Relaxed structures: R-3c AlF3(0001) on C2/c Nb2O5(100)

4 cells of AlF3(0001) on 3 of Nb2O5(100), with [11-20] along [010]; the film is strained by +1.5% and +0.1% in the plane and −0.6% along its normal. The learned potential PET-MAD placed the film on the substrate, for up to three pairs of terminations. DFT then relaxed up to 6 Å on each side of the interface, with the rest of the substrate held and the rest of the film rigid, and the same atoms of each slab alone.

The strained slab of R-3c AlF3(0001) alone (36 Al and 108 F atoms), relaxed in r2SCAN+rVV10:
144
Lattice="4.868 0 0 0 16.6342 0 0 0 33.6" pbc="T T F"
F 4.837 6.731 7.056
F 4.835 15.049 7.056
F 2.314 3.474 7.261
F 2.312 11.783 7.259
F 2.924 0.904 7.71
F 2.928 9.219 7.709
Al 2.491 2.346 8.446
Al 2.489 10.658 8.447
Al 4.801 6.723 8.663
Al 4.801 15.041 8.663
F 3.796 5.556 9.447
F 1.44 6.36 9.434
F 3.797 13.873 9.447
F 1.439 14.68 9.435
F 1.33 1.468 9.501
F 1.327 9.781 9.501
F 3.885 2.361 9.576
F 4.356 8.1 9.585
F 3.885 10.677 9.576
F 1.897 12.158 9.649
F 4.357 16.417 9.584
F 1.895 3.84 9.65
Al 4.827 1.232 10.592
Al 2.367 5.24 10.565
Al 4.826 9.548 10.593
Al 2.366 13.558 10.564
F 2.837 6.716 11.55
F 2.837 15.033 11.55
F 0.946 0.098 11.61
F 3.377 0.901 11.611
F 3.392 4.25 11.641
F 0.919 5.087 11.623
F 0.945 8.413 11.61
F 3.376 9.218 11.613
F 3.392 12.569 11.641
F 0.919 13.403 11.623
F 0.454 2.572 11.659
F 0.453 10.89 11.656
Al 2.396 8.108 12.639
Al 2.397 16.425 12.639
Al 4.836 3.963 12.667
Al 4.835 12.28 12.667
F 1.92 1.191 13.691
F 3.85 2.857 13.688
F 1.42 3.68 13.69
F 4.354 5.349 13.691
F 1.416 7.016 13.688
F 3.854 7.838 13.69
F 1.92 9.508 13.691
F 3.85 11.174 13.688
F 1.42 11.997 13.69
F 4.354 13.666 13.691
F 1.416 15.333 13.688
F 3.854 16.155 13.69
Al 2.4 2.578 14.724
Al 4.834 6.736 14.724
Al 2.4 10.895 14.724
Al 4.834 15.053 14.724
F 3.378 1.474 15.755
F 0.951 2.29 15.759
F 2.882 3.966 15.756
F 0.944 5.632 15.755
F 3.385 6.449 15.759
F 0.448 8.124 15.756
F 3.378 9.791 15.755
F 0.951 10.608 15.759
F 2.882 12.283 15.756
F 0.944 13.949 15.755
F 3.385 14.766 15.759
F 0.448 16.441 15.756
Al 4.832 1.191 16.792
Al 2.398 5.349 16.792
Al 4.832 9.508 16.792
Al 2.398 13.666 16.792
F 3.85 0.085 17.825
F 1.42 0.907 17.826
F 4.354 2.577 17.827
F 1.416 4.243 17.825
F 3.854 5.066 17.826
F 1.92 6.735 17.827
F 3.85 8.402 17.825
F 1.42 9.224 17.826
F 4.354 10.894 17.827
F 1.416 12.56 17.825
F 3.854 13.383 17.826
F 1.92 15.052 17.827
Al 4.834 3.964 18.86
Al 2.4 8.123 18.86
Al 4.834 12.281 18.86
Al 2.4 16.44 18.86
F 2.882 1.193 19.892
F 0.944 2.86 19.892
F 3.385 3.677 19.895
F 0.448 5.352 19.892
F 3.378 7.018 19.892
F 0.951 7.835 19.895
F 2.882 9.511 19.892
F 0.944 11.177 19.892
F 3.385 11.994 19.895
F 0.448 13.669 19.892
F 3.378 15.335 19.892
F 0.951 16.152 19.895
Al 2.404 2.594 20.939
Al 4.828 6.732 20.916
Al 2.404 10.911 20.939
Al 4.828 15.049 20.916
F 4.348 8.114 21.941
F 4.348 16.431 21.941
F 1.432 1.476 21.968
F 3.86 2.3 21.972
F 1.937 3.984 22.027
F 3.867 5.609 21.967
F 1.396 6.44 21.958
F 1.432 9.793 21.968
F 3.86 10.617 21.972
F 1.937 12.301 22.027
F 3.867 13.926 21.967
F 1.396 14.757 21.958
Al 4.843 1.152 22.991
Al 2.418 5.446 23.026
Al 4.843 9.469 22.991
Al 2.418 13.764 23.026
F 0.914 0.033 24.035
F 0.443 2.599 23.998
F 2.857 6.842 23.962
F 0.914 8.35 24.035
F 0.443 10.916 23.998
F 2.857 15.159 23.962
F 3.455 0.944 24.063
F 3.357 4.337 24.149
F 3.455 9.261 24.063
F 3.357 12.654 24.149
F 0.997 5.126 24.163
F 0.997 13.444 24.163
Al 4.848 3.956 24.941
Al 4.848 12.273 24.941
Al 2.338 0.062 25.154
Al 2.338 8.379 25.154
F 1.838 1.474 25.91
F 1.838 9.791 25.91
F 2.817 7.366 26.366
F 2.817 15.683 26.366
F 4.786 3.879 26.559
F 4.786 12.197 26.559

The interface (36 Al, 108 F, 36 Nb and 90 O atoms), relaxed in r2SCAN+rVV10:
270
Lattice="4.868 0 0 0 16.6342 0 0 0 51.84" pbc="T T F"
O 4.728 2.349 6.562
O 0.142 5.122 6.565
O 4.728 7.894 6.562
O 0.142 10.666 6.565
O 4.728 13.438 6.562
O 0.142 16.211 6.565
O 2.331 2.125 7.347
O 2.537 4.896 7.345
O 2.331 7.67 7.347
O 2.537 10.441 7.345
O 2.331 13.214 7.347
O 2.537 15.986 7.345
Nb 3.782 0.767 7.363
Nb 1.077 3.539 7.362
Nb 3.782 6.312 7.363
Nb 1.077 9.084 7.362
Nb 3.782 11.857 7.363
Nb 1.077 14.629 7.362
O 4.353 0.87 9.154
O 0.513 3.641 9.154
O 4.353 6.415 9.154
O 0.513 9.186 9.154
O 4.353 11.959 9.154
O 0.513 14.73 9.154
O 2.152 0.005 10.49
O 2.714 2.777 10.49
O 2.152 5.55 10.49
O 2.714 8.322 10.49
O 2.152 11.095 10.49
O 2.714 13.867 10.49
Nb 3.685 1.32 10.891
Nb 1.184 4.093 10.892
Nb 3.685 6.865 10.891
Nb 1.184 9.637 10.892
Nb 3.685 12.41 10.891
Nb 1.184 15.182 10.892
O 0.352 2.2 11.697
O 4.516 4.972 11.697
O 0.352 7.744 11.697
O 4.516 10.517 11.697
O 0.352 13.289 11.697
O 4.516 16.061 11.697
O 2.786 1.142 12.789
O 2.082 3.915 12.789
O 2.786 6.687 12.789
O 2.082 9.459 12.789
O 2.786 12.232 12.789
O 2.082 15.004 12.789
Nb 1.259 2.033 13.604
Nb 3.609 4.805 13.604
Nb 1.259 7.578 13.604
Nb 3.609 10.35 13.604
Nb 1.259 13.122 13.604
Nb 3.609 15.895 13.604
O 0.276 0.571 13.987
O 4.592 3.344 13.987
O 0.276 6.116 13.987
O 4.592 8.888 13.987
O 0.276 11.661 13.987
O 4.592 14.433 13.987
O 1.948 2.5 15.326
O 2.92 5.272 15.326
O 1.948 8.045 15.326
O 2.92 10.817 15.326
O 1.948 13.589 15.326
O 2.92 16.362 15.326
O 4.592 1.657 16.666
O 0.276 4.429 16.666
O 4.592 7.201 16.666
O 0.276 9.974 16.666
O 4.592 12.746 16.666
O 0.276 15.518 16.666
Nb 3.609 0.195 17.048
Nb 1.259 2.967 17.048
Nb 3.609 5.739 17.048
Nb 1.259 8.512 17.048
Nb 3.609 11.284 17.048
Nb 1.259 14.057 17.048
O 2.082 1.086 17.863
O 2.786 3.858 17.863
O 2.082 6.63 17.863
O 2.786 9.403 17.863
O 2.082 12.175 17.863
O 2.786 14.947 17.863
O 4.489 11.088 18.944
O 0.331 13.902 18.938
O 4.536 0.023 18.971
O 0.358 2.789 18.952
O 4.518 5.582 18.951
O 0.33 8.351 18.984
Nb 1.206 0.917 19.743
Nb 3.7 3.709 19.744
Nb 1.163 11.991 19.682
Nb 1.153 6.481 19.822
Nb 3.678 9.237 19.826
Nb 3.717 14.782 19.849
O 2.726 2.236 20.134
O 2.127 10.534 20.131
O 2.138 5.008 20.153
O 2.683 7.775 20.174
O 2.689 13.335 20.172
O 2.201 16.106 20.173
O 0.333 12.49 21.31
O 4.396 4.217 21.437
O 0.534 1.343 21.503
O 0.474 6.937 21.56
O 4.247 9.643 21.608
O 4.414 15.225 21.59
O 2.409 11.223 22.749
O 2.6 2.776 22.83
O 2.324 14.234 22.849
O 2.513 5.89 22.885
Nb 1.311 12.765 22.917
Nb 3.542 4.43 23.138
Nb 1.272 1.491 23.206
O 2.831 0.22 23.385
Nb 0.917 7.165 23.406
O 1.935 8.657 23.391
Nb 3.603 9.872 23.393
Nb 3.966 15.414 23.453
O 4.266 8.082 23.887
O 4.738 13.568 24.049
O 0.502 16.474 23.989
O 0.2 2.76 24.08
O 4.825 11.064 24.122
O 0.051 5.308 24.203
F 2.335 4.288 24.794
F 1.981 12.475 24.799
Al 0.664 3.949 25.404
Al 0.291 12.311 25.464
F 3.119 9.858 25.801
F 0.971 7.457 25.872
F 4.035 15.292 26.005
F 3.447 1.21 26.246
F 4.012 3.694 26.341
F 1.468 2.709 26.379
F 3.701 12.19 26.426
F 1.105 11.143 26.537
F 0.907 13.68 26.464
F 1.056 5.19 26.62
Al 2.741 10.852 27.224
Al 3.005 2.465 27.287
Al 0.606 6.697 27.371
Al 0.209 14.993 27.359
F 4.81 8.113 28.195
F 4.86 16.493 28.22
F 2.473 3.928 28.349
F 4.278 5.737 28.274
F 1.86 9.676 28.296
F 4.202 10.498 28.266
F 1.983 1.446 28.439
F 4.399 2.321 28.424
F 1.99 6.567 28.408
F 2.3 12.202 28.425
F 4.144 13.94 28.366
F 1.75 14.793 28.353
Al 0.386 9.483 29.322
Al 0.481 1.184 29.382
Al 2.884 5.309 29.381
Al 2.735 13.629 29.399
F 1.378 0.038 30.427
F 3.865 0.83 30.399
F 3.858 4.226 30.402
F 1.401 5.025 30.38
F 1.373 8.389 30.399
F 3.825 9.16 30.382
F 0.832 10.884 30.366
F 3.778 12.556 30.442
F 1.32 13.386 30.433
F 3.262 15.014 30.42
F 0.914 2.537 30.482
F 3.341 6.687 30.451
Al 0.399 3.941 31.454
Al 2.833 8.1 31.454
Al 0.399 12.258 31.454
Al 2.833 16.417 31.454
F 2.354 1.169 32.489
F 4.285 2.836 32.486
F 1.855 3.658 32.488
F 4.788 5.327 32.489
F 1.851 6.994 32.486
F 4.289 7.816 32.488
F 2.354 9.486 32.489
F 4.285 11.152 32.486
F 1.855 11.975 32.488
F 4.788 13.645 32.489
F 1.851 15.311 32.486
F 4.289 16.134 32.488
Al 2.834 2.556 33.522
Al 0.4 6.715 33.522
Al 2.834 10.873 33.522
Al 0.4 15.032 33.522
F 3.812 1.452 34.554
F 1.386 2.269 34.557
F 3.316 3.944 34.554
F 1.378 5.61 34.554
F 3.82 6.427 34.557
F 0.882 8.103 34.554
F 3.812 9.769 34.554
F 1.386 10.586 34.557
F 3.316 12.261 34.554
F 1.378 13.928 34.554
F 3.82 14.744 34.557
F 0.882 16.42 34.554
Al 0.399 1.169 35.59
Al 2.833 5.328 35.59
Al 0.399 9.486 35.59
Al 2.833 13.645 35.59
F 4.285 0.063 36.623
F 1.855 0.885 36.624
F 4.788 2.555 36.626
F 1.851 4.222 36.623
F 4.289 5.044 36.624
F 2.354 6.714 36.626
F 4.285 8.38 36.623
F 1.855 9.203 36.624
F 4.788 10.872 36.626
F 1.851 12.539 36.623
F 4.289 13.361 36.624
F 2.354 15.031 36.626
Al 0.4 3.942 37.658
Al 2.834 8.101 37.658
Al 0.4 12.259 37.658
Al 2.834 16.418 37.658
F 3.296 1.185 38.713
F 1.353 2.834 38.724
F 3.796 3.671 38.682
F 0.896 5.333 38.675
F 3.83 7.025 38.717
F 1.387 7.816 38.69
F 3.296 9.502 38.713
F 1.353 11.151 38.724
F 3.796 11.988 38.682
F 0.896 13.651 38.675
F 3.83 15.342 38.717
F 1.387 16.133 38.69
Al 2.813 2.588 39.737
Al 0.423 6.704 39.742
Al 2.813 10.905 39.737
Al 0.423 15.021 39.742
F 4.331 5.55 40.729
F 4.331 13.867 40.729
F 1.884 1.425 40.823
F 4.293 2.341 40.751
F 2.354 3.972 40.789
F 1.879 6.445 40.766
F 0.001 8.095 40.806
F 1.884 9.742 40.823
F 4.293 10.658 40.751
F 2.354 12.289 40.789
F 1.879 14.762 40.766
F 0.001 16.412 40.806
Al 0.357 1.237 41.745
Al 0.357 9.554 41.745
Al 2.889 5.41 41.838
Al 2.889 13.727 41.838
F 1.109 2.546 42.819
F 1.109 10.863 42.819
F 3.759 4.055 42.863
F 1.392 5.102 42.888
F 3.453 6.574 42.89
F 3.759 12.372 42.863
F 1.392 13.419 42.888
F 3.453 14.891 42.89
F 4.247 0.869 43.032
F 4.247 9.186 43.032
Al 0.417 3.909 43.631
Al 0.417 12.226 43.631
F 0.455 3.856 45.255
F 0.455 12.173 45.255

The strained slab of R-3c AlF3(0001) alone (36 Al and 108 F atoms), relaxed in r2SCAN+rVV10:
144
Lattice="4.868 0 0 0 16.6342 0 0 0 34.56" pbc="T T F"
F 0.414 12.272 6.591
F 0.059 3.681 6.741
Al 0.336 12.206 8.204
Al 0.03 3.54 8.358
F 0.291 7.399 8.639
F 3.895 1.962 8.757
F 4.328 15.571 8.797
F 1.417 2.616 8.945
F 3.427 9.605 8.941
F 1.324 11.07 8.996
F 3.684 12.116 8.979
F 0.96 13.626 8.988
F 0.796 4.992 9.13
F 3.429 4.139 9.159
Al 2.827 2.634 10.033
Al 0.431 6.563 10.034
Al 2.844 10.741 10.004
Al 0.334 14.975 10.067
F 1.919 1.403 11.012
F 1.914 6.392 10.973
F 2.329 12.209 11.05
F 4.233 13.894 11.037
F 1.857 14.752 10.973
F 4.309 2.343 11.102
F 4.244 5.591 11.082
F 4.834 8.007 11.087
F 1.85 9.719 11.082
F 4.293 10.607 11.098
F 4.862 16.43 11.06
F 2.25 3.87 11.207
Al 0.431 1.19 12.087
Al 2.806 5.313 12.128
Al 0.389 9.444 12.078
Al 2.789 13.597 12.086
F 1.398 0.087 13.131
F 3.844 0.868 13.129
F 0.899 2.555 13.146
F 3.285 6.699 13.143
F 3.815 9.183 13.134
F 0.862 10.863 13.142
F 3.792 12.555 13.148
F 1.336 13.37 13.101
F 3.263 15.019 13.102
F 3.806 4.223 13.155
F 1.346 5.083 13.151
F 1.371 8.377 13.161
Al 0.396 3.942 14.174
Al 2.83 8.101 14.174
Al 0.396 12.259 14.174
Al 2.83 16.418 14.174
F 2.351 1.169 15.209
F 4.282 2.836 15.206
F 1.852 3.658 15.208
F 4.785 5.328 15.209
F 1.848 6.994 15.206
F 4.286 7.817 15.208
F 2.351 9.486 15.209
F 4.282 11.153 15.206
F 1.852 11.975 15.208
F 4.785 13.645 15.209
F 1.848 15.312 15.206
F 4.286 16.134 15.208
Al 2.831 2.557 16.242
Al 0.397 6.715 16.242
Al 2.831 10.874 16.242
Al 0.397 15.032 16.242
F 3.809 1.452 17.274
F 1.383 2.269 17.277
F 3.313 3.945 17.274
F 1.375 5.611 17.274
F 3.817 6.428 17.277
F 0.879 8.103 17.274
F 3.809 9.769 17.274
F 1.383 10.586 17.277
F 3.313 12.262 17.274
F 1.375 13.928 17.274
F 3.817 14.745 17.277
F 0.879 16.42 17.274
Al 0.396 1.17 18.31
Al 2.83 5.328 18.31
Al 0.396 9.487 18.31
Al 2.83 13.645 18.31
F 4.282 0.064 19.343
F 1.852 0.886 19.344
F 4.785 2.556 19.346
F 1.848 4.222 19.343
F 4.286 5.045 19.344
F 2.351 6.714 19.346
F 4.282 8.381 19.343
F 1.852 9.203 19.344
F 4.785 10.873 19.346
F 1.848 12.539 19.343
F 4.286 13.362 19.344
F 2.351 15.031 19.346
Al 0.397 3.943 20.378
Al 2.831 8.101 20.378
Al 0.397 12.26 20.378
Al 2.831 16.419 20.378
F 3.293 1.186 21.433
F 1.35 2.834 21.444
F 3.793 3.671 21.402
F 0.893 5.334 21.395
F 3.827 7.025 21.437
F 1.384 7.816 21.41
F 3.293 9.503 21.433
F 1.35 11.151 21.444
F 3.793 11.988 21.402
F 0.893 13.651 21.395
F 3.827 15.342 21.437
F 1.384 16.133 21.41
Al 2.81 2.588 22.457
Al 0.42 6.705 22.462
Al 2.81 10.905 22.457
Al 0.42 15.022 22.462
F 4.328 5.55 23.45
F 4.328 13.867 23.45
F 1.881 1.425 23.543
F 4.29 2.341 23.471
F 2.351 3.973 23.509
F 1.876 6.445 23.486
F 4.866 8.096 23.526
F 1.881 9.742 23.543
F 4.29 10.658 23.471
F 2.351 12.29 23.509
F 1.876 14.762 23.486
F 4.866 16.413 23.526
Al 0.354 1.238 24.465
Al 0.354 9.555 24.465
Al 2.886 5.41 24.558
Al 2.886 13.727 24.558
F 1.106 2.546 25.539
F 1.106 10.863 25.539
F 3.757 4.055 25.583
F 1.389 5.103 25.608
F 3.45 6.575 25.61
F 3.757 12.372 25.583
F 1.389 13.42 25.608
F 3.45 14.892 25.61
F 4.245 0.87 25.751
F 4.245 9.187 25.751
Al 0.414 3.909 26.352
Al 0.414 12.226 26.352
F 0.452 3.856 27.975
F 0.452 12.173 27.975
